Relaxed surfaces of ScAlCu14 (Pmm2)

Miller indices refer to the conventional cell with roughly a = 10.4 Å, b = 4.2 Å, c = 4.5 Å. A slab's termination, or an adsorbate's site, needn't be the most stable one. Unless it was free, the lattice is the bulk crystal's, which may come from another functional.

A (010) slab with H added as an adsorbate (Al4Cu56HSc4), relaxed in r2SCAN with the first 32 atoms held:
65
Lattice="8.978 0 0 0 10.3761 0 0 0 21.1889" pbc="T T F"
Al 1.443 5.188 6.133
Al 5.932 5.188 6.133
Cu 1.572 0 6.223
Cu 6.061 0 6.223
Cu 3.744 1.339 6.175
Cu 8.233 1.339 6.175
Cu 3.68 3.909 6.234
Cu 8.169 3.909 6.234
Cu 3.68 6.468 6.234
Cu 8.169 6.468 6.234
Cu 3.744 9.037 6.175
Cu 8.233 9.037 6.175
Cu 1.447 2.602 6.267
Cu 5.936 2.602 6.267
Cu 1.447 7.774 6.267
Cu 5.936 7.774 6.267
Sc 0 0 8.296
Sc 4.489 0 8.296
Cu 2.242 1.438 8.296
Cu 6.731 1.438 8.296
Cu 4.465 2.722 8.296
Cu 8.954 2.722 8.296
Cu 2.2 3.919 8.296
Cu 6.689 3.919 8.296
Cu 4.427 5.188 8.296
Cu 8.916 5.188 8.296
Cu 2.2 6.457 8.296
Cu 6.689 6.457 8.296
Cu 4.465 7.654 8.296
Cu 8.954 7.654 8.296
Cu 2.242 8.938 8.296
Cu 6.731 8.938 8.296
Cu 1.417 2.567 10.332
Cu 5.917 2.572 10.342
Cu 1.418 7.793 10.338
Cu 5.908 7.803 10.34
Cu 3.671 3.862 10.399
Cu 8.148 3.88 10.364
Al 1.424 5.179 10.362
Al 5.904 5.191 10.356
Cu 3.649 6.487 10.362
Cu 8.14 6.481 10.367
Cu 1.589 10.371 10.446
Cu 6.075 0.006 10.462
Cu 3.734 1.34 10.456
Cu 8.192 1.327 10.494
Cu 3.726 9.03 10.451
Cu 8.22 9.028 10.452
Cu 2.177 1.453 12.406
Cu 8.945 2.712 12.427
Cu 2.182 3.922 12.418
Cu 6.697 3.967 12.389
Cu 4.429 5.191 12.404
Cu 8.932 5.185 12.419
Cu 2.181 6.44 12.412
Cu 6.67 6.456 12.412
Cu 4.452 7.652 12.428
Cu 8.939 7.653 12.432
Cu 2.19 8.899 12.42
Cu 6.688 8.916 12.421
Cu 6.688 1.457 12.497
Cu 4.446 2.714 12.49
Sc 4.431 10.361 12.781
Sc 8.95 10.365 12.798
H 5.366 1.723 13.532

A (010) slab with H added as an adsorbate (Al4Cu56HSc4), relaxed in r2SCAN with the first 32 atoms held:
65
Lattice="8.978 0 0 0 10.3761 0 0 0 21.1889" pbc="T T F"
Al 1.443 5.188 6.133
Al 5.932 5.188 6.133
Cu 1.572 0 6.223
Cu 6.061 0 6.223
Cu 3.744 1.339 6.175
Cu 8.233 1.339 6.175
Cu 3.68 3.909 6.234
Cu 8.169 3.909 6.234
Cu 3.68 6.468 6.234
Cu 8.169 6.468 6.234
Cu 3.744 9.037 6.175
Cu 8.233 9.037 6.175
Cu 1.447 2.602 6.267
Cu 5.936 2.602 6.267
Cu 1.447 7.774 6.267
Cu 5.936 7.774 6.267
Sc 0 0 8.296
Sc 4.489 0 8.296
Cu 2.242 1.438 8.296
Cu 6.731 1.438 8.296
Cu 4.465 2.722 8.296
Cu 8.954 2.722 8.296
Cu 2.2 3.919 8.296
Cu 6.689 3.919 8.296
Cu 4.427 5.188 8.296
Cu 8.916 5.188 8.296
Cu 2.2 6.457 8.296
Cu 6.689 6.457 8.296
Cu 4.465 7.654 8.296
Cu 8.954 7.654 8.296
Cu 2.242 8.938 8.296
Cu 6.731 8.938 8.296
Cu 5.915 2.573 10.343
Cu 5.914 7.805 10.343
Cu 1.601 0.001 10.42
Cu 1.429 2.558 10.364
Cu 3.655 3.893 10.366
Cu 8.143 3.89 10.364
Al 1.415 5.189 10.359
Al 5.908 5.189 10.365
Cu 3.655 6.485 10.366
Cu 8.143 6.488 10.364
Cu 1.429 7.82 10.364
Cu 6.077 0.001 10.452
Cu 3.721 1.343 10.465
Cu 8.217 1.342 10.453
Cu 3.72 9.035 10.465
Cu 8.217 9.037 10.454
Cu 6.689 1.446 12.433
Cu 4.465 2.723 12.426
Cu 8.933 2.724 12.43
Cu 2.181 3.943 12.414
Cu 6.672 3.928 12.413
Cu 4.433 5.189 12.421
Cu 8.913 5.189 12.417
Cu 2.181 6.435 12.414
Cu 6.671 6.45 12.413
Cu 4.465 7.655 12.426
Cu 8.932 7.654 12.43
Cu 6.69 8.932 12.434
Cu 2.202 1.51 12.487
Cu 2.201 8.868 12.486
Sc 4.436 0.001 12.783
Sc 8.968 0.001 12.761
H 2.207 0.001 13.373

A (010) slab with H added as an adsorbate (Al4Cu56HSc4), relaxed in r2SCAN with the first 32 atoms held:
65
Lattice="8.978 0 0 0 10.3761 0 0 0 21.1889" pbc="T T F"
Al 1.443 5.188 6.133
Al 5.932 5.188 6.133
Cu 1.572 0 6.223
Cu 6.061 0 6.223
Cu 3.744 1.339 6.175
Cu 8.233 1.339 6.175
Cu 3.68 3.909 6.234
Cu 8.169 3.909 6.234
Cu 3.68 6.468 6.234
Cu 8.169 6.468 6.234
Cu 3.744 9.037 6.175
Cu 8.233 9.037 6.175
Cu 1.447 2.602 6.267
Cu 5.936 2.602 6.267
Cu 1.447 7.774 6.267
Cu 5.936 7.774 6.267
Sc 0 0 8.296
Sc 4.489 0 8.296
Cu 2.242 1.438 8.296
Cu 6.731 1.438 8.296
Cu 4.465 2.722 8.296
Cu 8.954 2.722 8.296
Cu 2.2 3.919 8.296
Cu 6.689 3.919 8.296
Cu 4.427 5.188 8.296
Cu 8.916 5.188 8.296
Cu 2.2 6.457 8.296
Cu 6.689 6.457 8.296
Cu 4.465 7.654 8.296
Cu 8.954 7.654 8.296
Cu 2.242 8.938 8.296
Cu 6.731 8.938 8.296
Cu 1.418 7.806 10.343
Cu 5.905 7.811 10.336
Cu 3.725 1.347 10.438
Cu 8.217 1.341 10.442
Cu 1.401 2.576 10.363
Cu 5.926 2.561 10.372
Cu 3.651 3.891 10.361
Cu 8.146 3.874 10.39
Al 1.417 5.19 10.356
Al 5.905 5.195 10.354
Cu 3.651 6.494 10.367
Cu 8.139 6.494 10.363
Cu 1.592 10.374 10.441
Cu 6.084 0.026 10.482
Cu 3.734 9.042 10.453
Cu 8.212 9.037 10.45
Cu 2.213 1.448 12.41
Cu 4.447 2.718 12.424
Cu 2.168 3.926 12.404
Cu 6.633 3.974 12.395
Cu 4.407 5.195 12.412
Cu 8.915 5.193 12.402
Cu 2.171 6.452 12.41
Cu 6.662 6.463 12.411
Cu 4.451 7.663 12.43
Cu 8.938 7.658 12.431
Cu 2.199 8.92 12.423
Cu 6.679 8.918 12.42
Cu 6.699 1.48 12.511
Cu 8.928 2.714 12.501
Sc 4.448 0.006 12.792
Sc 8.942 10.373 12.775
H 8.035 1.736 13.558

A (010) slab with NH2 added as an adsorbate (Al4Cu56H2NSc4), relaxed in r2SCAN with the first 32 atoms held:
67
Lattice="8.978 0 0 0 10.3761 0 0 0 21.1889" pbc="T T F"
Al 1.443 5.188 6.133
Al 5.932 5.188 6.133
Cu 1.572 0 6.223
Cu 6.061 0 6.223
Cu 3.744 1.339 6.175
Cu 8.233 1.339 6.175
Cu 3.68 3.909 6.234
Cu 8.169 3.909 6.234
Cu 3.68 6.468 6.234
Cu 8.169 6.468 6.234
Cu 3.744 9.037 6.175
Cu 8.233 9.037 6.175
Cu 1.447 2.602 6.267
Cu 5.936 2.602 6.267
Cu 1.447 7.774 6.267
Cu 5.936 7.774 6.267
Sc 0 0 8.296
Sc 4.489 0 8.296
Cu 2.242 1.438 8.296
Cu 6.731 1.438 8.296
Cu 4.465 2.722 8.296
Cu 8.954 2.722 8.296
Cu 2.2 3.919 8.296
Cu 6.689 3.919 8.296
Cu 4.427 5.188 8.296
Cu 8.916 5.188 8.296
Cu 2.2 6.457 8.296
Cu 6.689 6.457 8.296
Cu 4.465 7.654 8.296
Cu 8.954 7.654 8.296
Cu 2.242 8.938 8.296
Cu 6.731 8.938 8.296
Cu 1.402 2.586 10.314
Cu 5.907 2.562 10.347
Cu 5.921 7.806 10.326
Cu 8.213 1.337 10.45
Cu 3.648 3.87 10.37
Cu 8.135 3.885 10.368
Al 1.412 5.188 10.352
Al 5.903 5.184 10.361
Cu 3.647 6.48 10.358
Cu 8.143 6.482 10.356
Cu 1.449 7.838 10.408
Cu 8.211 9.026 10.441
Cu 3.735 1.312 10.471
Cu 3.724 9.041 10.503
Cu 1.605 10.358 10.485
Cu 6.077 10.372 10.45
Cu 6.681 1.439 12.433
Cu 2.178 1.544 12.361
Cu 4.449 2.699 12.436
Cu 8.931 2.712 12.431
Cu 2.168 3.949 12.42
Cu 6.66 3.912 12.412
Cu 4.427 5.158 12.417
Cu 8.909 5.176 12.414
Cu 2.176 6.41 12.401
Cu 6.687 6.428 12.413
Cu 4.509 7.587 12.368
Cu 8.926 7.642 12.421
Cu 6.683 8.919 12.419
Cu 2.202 8.857 12.582
Sc 8.934 10.367 12.745
Sc 4.421 10.349 12.915
N 3.053 9.529 14.307
H 3.231 8.711 14.882
H 2.51 10.176 14.874

A (010) slab with NH2 added as an adsorbate (Al4Cu56H2NSc4), relaxed in r2SCAN with the first 32 atoms held:
67
Lattice="8.978 0 0 0 10.3761 0 0 0 21.1889" pbc="T T F"
Al 1.443 5.188 6.133
Al 5.932 5.188 6.133
Cu 1.572 0 6.223
Cu 6.061 0 6.223
Cu 3.744 1.339 6.175
Cu 8.233 1.339 6.175
Cu 3.68 3.909 6.234
Cu 8.169 3.909 6.234
Cu 3.68 6.468 6.234
Cu 8.169 6.468 6.234
Cu 3.744 9.037 6.175
Cu 8.233 9.037 6.175
Cu 1.447 2.602 6.267
Cu 5.936 2.602 6.267
Cu 1.447 7.774 6.267
Cu 5.936 7.774 6.267
Sc 0 0 8.296
Sc 4.489 0 8.296
Cu 2.242 1.438 8.296
Cu 6.731 1.438 8.296
Cu 4.465 2.722 8.296
Cu 8.954 2.722 8.296
Cu 2.2 3.919 8.296
Cu 6.689 3.919 8.296
Cu 4.427 5.188 8.296
Cu 8.916 5.188 8.296
Cu 2.2 6.457 8.296
Cu 6.689 6.457 8.296
Cu 4.465 7.654 8.296
Cu 8.954 7.654 8.296
Cu 2.242 8.938 8.296
Cu 6.731 8.938 8.296
Cu 1.427 2.575 10.341
Cu 5.912 2.574 10.337
Cu 1.427 7.802 10.341
Cu 5.912 7.803 10.337
Cu 1.596 0 10.437
Cu 3.652 3.882 10.364
Cu 8.143 3.885 10.364
Al 1.42 5.188 10.364
Al 5.906 5.188 10.361
Cu 3.653 6.494 10.365
Cu 8.143 6.491 10.364
Cu 6.078 0 10.458
Cu 3.751 1.313 10.484
Cu 8.228 1.331 10.46
Cu 8.228 9.045 10.46
Cu 3.751 9.063 10.484
Cu 2.197 1.442 12.403
Cu 6.675 1.451 12.403
Cu 4.45 2.718 12.412
Cu 8.938 2.714 12.424
Cu 2.175 3.924 12.412
Cu 6.666 3.928 12.407
Cu 4.423 5.188 12.413
Cu 8.914 5.188 12.413
Cu 6.666 6.449 12.407
Cu 2.175 6.452 12.412
Cu 4.45 7.658 12.413
Cu 8.938 7.663 12.424
Cu 2.197 8.935 12.404
Cu 6.675 8.926 12.403
Sc 8.935 0 12.815
Sc 4.449 0 13.201
N 4.452 0.002 15.171
H 4.457 0.82 15.769
H 4.455 9.56 15.769
